Relaxed point defects in Ge4SiSe6 (Cc)

Each is one defect in a periodic cell, named by the atoms that it adds and removes. Nearby atoms may have rearranged, and its site needn't be the most stable one. Unless it was free, the lattice is the bulk crystal's, which may come from another functional.

Ga in place of one Si atom (GaGe24Se36Si5, charge +1), loosely relaxed in r2SCAN+rVV10:
66
Lattice="7.4518 0 -10.8039 8.1087 10.3501 -0.0533 8.1087 -10.3501 -0.0533" pbc="T T T"
Se 20.331 0.173 -10.798
Se 12.448 -3.166 -10.669
Se 8.993 -1.683 -10.718
Se 17.121 -5.511 -10.627
Se 20.375 -3.155 -10.57
Se 12.425 -6.592 -10.518
Se 12.293 0.4 -10.499
Se 12.507 3.661 -10.473
Si 19.18 1.969 -10.09
Si 11.147 -1.494 -9.936
Si 11.147 5.319 -9.841
Ge 11.377 -4.75 -9.01
Ge 19.377 -1.319 -8.983
Ge 11.291 2.133 -8.854
Se 16.184 -2.391 -8.666
Se 16.184 4.736 -8.62
Se 7.994 1.211 -8.524
Se 18.876 1.979 -7.857
Ge 15.98 2.406 -7.836
Ge 13.311 -7.767 -7.695
Ge 16.13 -4.64 -7.697
Se 10.961 -1.438 -7.69
Ge 7.943 -1.132 -7.659
Se 10.941 5.571 -7.606
Ge 13.452 -0.744 -7.515
Ge 13.477 6.185 -7.501
Se 13.361 -5.1 -7.296
Se 13.336 8.818 -7.166
Se 13.185 1.884 -7.041
Ge 11.868 -4.045 -5.466
Se 16.47 -0.295 -5.483
Se 8.433 -3.773 -5.412
Se 16.516 3.041 -5.363
Ge 11.623 3.118 -5.396
Ge 11.762 9.962 -5.372
Se 8.628 -0.389 -5.272
Se 13.003 -8.403 -5.245
Se 13.135 -1.742 -5.169
Se 16.359 -4.004 -5.13
Se 13.157 5.24 -5.11
Si 15.358 -2.029 -4.609
Ga 7.032 1.187 -4.589
Si 15.385 4.882 -4.586
Ge 15.623 1.314 -3.69
Ge 7.786 -2.174 -3.565
Se 8.409 2.984 -3.564
Se 12.736 -4.888 -3.214
Se 4.526 -1.066 -3.066
Se 12.36 2.277 -3.121
Ge 7.255 5.512 -2.745
Ge 10.084 1.102 -2.632
Ge 9.981 7.913 -2.399
Ge 9.855 -6.197 -2.322
Se 7.322 -5.736 -2.294
Se 15.384 -2.125 -2.328
Ge 12.367 -2.506 -2.227
Se 7.113 1.362 -2.2
Ge 4.246 1.256 -2.115
Ge 12.518 4.671 -2.119
Se 9.629 -8.768 -1.985
Se 9.805 -2.193 -1.921
Se 10.065 5.427 -1.738
Ge 8.247 -3.314 -0.168
Se 9.641 1.925 -0.226
Ge 8.324 4.213 -0.192
Ge 8.116 -9.897 -0.077

Ga in place of one Si atom (GaGe64Se96Si15, charge -1), relaxed in r2SCAN+rVV10:
176
Lattice="16.2174 0 -0.1065 -7.4518 -13.8002 10.8039 7.4518 -13.8002 -10.8039" pbc="T T T"
Se 12.199 -13.468 -10.573
Ge 19.477 -15.124 -8.946
Ge 11.297 -11.704 -8.904
Se 16.234 -16.045 -8.617
Se 8.112 -12.669 -8.518
Se 11.05 -15.18 -7.664
Se 19.073 -11.704 -7.714
Ge 16.018 -11.48 -7.666
Ge 13.562 -14.514 -7.587
Ge 5.447 -17.95 -7.524
Ge 8.061 -14.956 -7.536
Ge 5.367 -11.102 -7.468
Se 5.339 -15.343 -7.164
Se 13.346 -11.91 -7.204
Ge 19.94 -14.149 -5.508
Ge 19.926 -7.227 -5.488
Ge 11.83 -17.57 -5.442
Ge 11.736 -10.681 -5.423
Se 8.561 -10.472 -5.362
Se 8.559 -17.526 -5.277
Se 16.641 -14 -5.307
Se 16.605 -7.127 -5.344
Se 16.581 -17.564 -5.205
Se 13.259 -15.344 -5.172
Se 16.526 -10.681 -5.231
Se 13.212 -8.447 -5.156
Se 8.456 -7.189 -5.151
Se 5.151 -18.801 -5.107
Se 8.635 -14.184 -5.149
Se 5.024 -11.905 -5.099
Si 7.327 -19.196 -4.457
Si 15.436 -15.707 -4.508
Ga 7.334 -12.284 -4.488
Si 15.394 -8.824 -4.519
Ge 7.652 -15.896 -3.555
Ge 7.632 -9.055 -3.561
Ge 7.591 -22.825 -3.501
Ge 15.715 -19.35 -3.548
Ge 15.698 -12.447 -3.535
Ge 15.712 -5.576 -3.548
Se 4.337 -21.887 -3.161
Se 12.462 -18.418 -3.201
Se 4.416 -14.997 -3.17
Se 12.372 -11.509 -3.181
Se 4.406 -8.096 -3.174
Se 12.493 -4.651 -3.2
Ge 12.356 -23.043 -2.253
Se 15.393 -22.798 -2.273
Se 15.39 -15.925 -2.271
Se 15.387 -9.034 -2.281
Ge 9.817 -19.995 -2.189
Ge 4.257 -19.607 -2.201
Se 7.281 -19.426 -2.22
Ge 12.324 -16.136 -2.239
Ge 4.411 -12.731 -2.215
Ge 1.706 -9.634 -2.18
Ge 12.329 -9.227 -2.239
Ge 9.813 -6.173 -2.189
Ge 4.299 -5.824 -2.215
Se 7.288 -5.518 -2.221
Ge 1.723 -2.749 -2.151
Ge 1.696 -23.44 -2.103
Ge 1.711 -16.505 -2.148
Ge 9.743 -13.11 -2.147
Se 7.285 -12.472 -2.125
Se 9.663 -22.615 -1.812
Se 1.567 -19.131 -1.76
Se 9.661 -15.753 -1.763
Se 1.585 -12.232 -1.808
Se 9.679 -8.773 -1.794
Se 1.586 -5.375 -1.782
Ge 8.074 -23.834 -0.065
Ge 8.081 -16.963 -0.054
Ge 16.228 -13.415 -0.142
Ge 8.101 -10.024 -0.054
Se 12.913 -27.38 0.047
Ge -0.007 -20.332 0.015
Ge 0.021 -6.579 -0.012
Ge 8.131 -3.096 -0.046
Ge 0.001 -27.32 0.077
Se 4.783 -23.938 0.124
Se 12.936 -20.479 0.081
Se 4.775 -17.048 0.109
Se 12.936 -13.574 0.102
Se 4.84 -10.151 0.128
Se 12.941 -6.675 0.087
Se 4.858 -3.25 0.08
Se 9.524 -26.045 0.191
Se 12.85 -23.816 0.185
Se 9.542 -19.171 0.229
Se 12.855 -16.913 0.195
Se 12.877 -10.01 0.196
Se 1.459 -8.798 0.248
Se 4.792 -6.585 0.238
Se 9.553 -5.327 0.228
Se 12.883 -3.118 0.2
Se 1.407 -22.575 0.296
Se 4.739 -20.376 0.253
Se 1.422 -15.651 0.257
Se 4.789 -13.495 0.286
Se 9.554 -12.225 0.261
Se 1.462 -1.938 0.268
Si 11.7 -25.679 0.858
Si 3.591 -22.23 0.946
Si 11.717 -18.779 0.885
Si 3.602 -15.329 0.939
Si 11.729 -11.863 0.903
Si 3.634 -8.438 0.925
Si 11.733 -4.97 0.894
Si 3.642 -1.557 0.901
Ge 11.969 -22.033 1.84
Ge 11.974 -15.132 1.85
Ge 11.987 -8.235 1.842
Ge 3.852 -18.589 1.898
Ge 3.892 -11.697 1.9
Ge 3.908 -4.782 1.873
Se 8.681 -22.999 2.18
Se 0.621 -19.492 2.247
Se 8.701 -16.09 2.188
Se 0.644 -12.599 2.225
Se 8.698 -9.179 2.226
Se 0.651 -5.733 2.228
Se 11.656 -18.57 3.121
Ge 8.608 -18.363 3.149
Se 11.676 -11.635 3.139
Se 11.673 -4.754 3.131
Ge 8.656 -4.523 3.142
Se 3.533 -22.026 3.182
Ge 0.503 -21.787 3.224
Ge 6.065 -21.42 3.24
Se 3.54 -15.172 3.182
Ge 0.525 -14.879 3.171
Ge 6.076 -14.542 3.212
Ge 8.641 -11.454 3.166
Se 3.57 -8.227 3.163
Ge 0.531 -8.01 3.177
Ge 6.108 -7.607 3.197
Ge -2.03 -17.956 3.271
Ge -2.012 -11.045 3.267
Se -2.215 -22.247 3.649
Se 5.92 -18.79 3.595
Se -2.185 -15.333 3.644
Se 5.943 -11.917 3.61
Se -2.171 -8.428 3.641
Se 5.95 -4.97 3.585
Ge 12.468 -14.107 5.293
Ge 12.476 -7.22 5.304
Ge 4.37 -17.598 5.379
Ge 4.385 -10.681 5.354
Se 1.071 -17.434 5.519
Se 9.184 -14.019 5.49
Se 1.09 -10.57 5.532
Se 9.201 -7.105 5.478
Se 9.118 -17.592 5.589
Se 5.804 -15.372 5.635
Se 1.018 -14.124 5.628
Se 9.144 -10.686 5.625
Se 5.832 -8.464 5.606
Se 0.997 -7.261 5.639
Se -2.311 -18.789 5.683
Se -2.295 -11.896 5.674
Si -0.127 -19.137 6.339
Si 7.985 -15.733 6.293
Si -0.121 -12.274 6.333
Si 8.006 -8.817 6.29
Ge 0.148 -15.891 7.299
Ge 8.25 -12.468 7.274
Se -3.124 -14.963 7.64
Se 5.022 -11.524 7.594
Ge 4.947 -16.167 8.549
Se 7.949 -15.938 8.531
Ge 2.36 -13.083 8.591
Ge -3.233 -12.687 8.605
Se -0.178 -12.498 8.567
Se 2.235 -15.703 8.966
Se -5.922 -12.265 9.094
